Relaxed crystal structures

Hf3InB4 (P-6m2), relaxed in r2SCAN:
{"group": "P-6m2", "cell": {"a": 3.177, "c": 11.788}, "sites": [["Hf", "1a", 0, 0, 0], ["Hf", "2g", 0, 0, 0.2877], ["B", "2h", "1/3", "2/3", 0.147], ["B", "2i", "2/3", "1/3", 0.1478], ["In", "1d", "1/3", "2/3", 0.5]]}

Zr4InSi4 (Immm), relaxed in r2SCAN:
{"group": "Immm", "cell": {"a": 3.695, "b": 3.765, "c": 23.666}, "sites": [["In", "2a", 0, 0, 0], ["Si", "4i", 0, 0, 0.1148], ["Zr", "4i", 0, 0, 0.419], ["Zr", "4j", 0.5, 0, 0.2051], ["Si", "4j", 0.5, 0, 0.3227]]}

MgHf2InB4 (Pmm2), relaxed in r2SCAN:
{"group": "Pmm2", "cell": {"a": 3.158, "b": 11.891, "c": 5.452}, "sites": [["Hf", "1a", 0, 0, 0], ["Hf", "1c", 0.5, 0, 0.4997], ["Hf", "2g", 0, 0.2859, -0.0015], ["Mg", "2h", 0.5, 0.2914, 0.4973], ["B", "2g", 0, 0.1463, 0.3327], ["B", "2g", 0, 0.1471, 0.6672], ["B", "2h", 0.5, 0.1465, 0.833], ["B", "2h", 0.5, 0.1473, 0.1679], ["In", "1b", 0, 0.5, 0.3251], ["In", "1d", 0.5, 0.5, 0.8378]]}

Mg2HfInB4 (P-6m2), relaxed in r2SCAN:
{"group": "P-6m2", "cell": {"a": 3.139, "c": 11.96}, "sites": [["Hf", "1a", 0, 0, 0], ["Mg", "2g", 0, 0, 0.2879], ["B", "2h", "1/3", "2/3", 0.1454], ["B", "2i", "2/3", "1/3", 0.1458], ["In", "1d", "1/3", "2/3", 0.5]]}

Sc3InB4 (P-6m2), relaxed in r2SCAN:
{"group": "P-6m2", "cell": {"a": 3.18, "c": 12.069}, "sites": [["Sc", "1a", 0, 0, 0], ["Sc", "2g", 0, 0, 0.2861], ["B", "2h", "1/3", "2/3", 0.1467], ["B", "2i", "2/3", "1/3", 0.1476], ["In", "1d", "1/3", "2/3", 0.5]]}

Sc2HfInB4 (P-6m2), relaxed in r2SCAN:
{"group": "P-6m2", "cell": {"a": 3.172, "c": 12.041}, "sites": [["Hf", "1a", 0, 0, 0], ["Sc", "2g", 0, 0, 0.2848], ["B", "2h", "1/3", "2/3", 0.1448], ["B", "2i", "2/3", "1/3", 0.1456], ["In", "1d", "1/3", "2/3", 0.5]]}

Ti3InB4 (P-6m2), relaxed in r2SCAN:
{"group": "P-6m2", "cell": {"a": 3.059, "c": 11.077}, "sites": [["Ti", "1a", 0, 0, 0], ["Ti", "2g", 0, 0, 0.2825], ["B", "2h", "1/3", "2/3", 0.1456], ["B", "2i", "2/3", "1/3", 0.1464], ["In", "1d", "1/3", "2/3", 0.5]]}

TiTa2InB4 (Pmmm), relaxed in r2SCAN:
{"group": "Pmmm", "cell": {"a": 3.132, "b": 2.997, "c": 9.997}, "sites": [["Ti", "1a", 0, 0, 0], ["Ta", "2r", 0, 0.5, 0.2706], ["B", "2t", 0.5, 0.5, 0.0904], ["B", "2s", 0.5, 0, 0.1761], ["In", "1d", 0.5, 0, 0.5]]}

Y2InAs2 (P4/nmm), relaxed in r2SCAN:
{"group": "P4/nmm", "origin": 2, "cell": {"a": 4.13, "c": 14.429}, "sites": [["In", "2a", 0.75, 0.25, 0], ["Y", "2c", 0.25, 0.25, 0.202], ["As", "2c", 0.25, 0.25, 0.3996], ["Y", "2c", 0.25, 0.25, 0.6003], ["As", "2c", 0.25, 0.25, 0.8036]]}

Ti3InB4 (P-6m2), relaxed in BEEF-vdW:
{"group": "P-6m2", "cell": {"a": 3.068, "c": 11.125}, "sites": [["Ti", "1a", 0, 0, 0], ["Ti", "2g", 0, 0, 0.2815], ["B", "2h", "1/3", "2/3", 0.1448], ["B", "2i", "2/3", "1/3", 0.1456], ["In", "1d", "1/3", "2/3", 0.5]]}
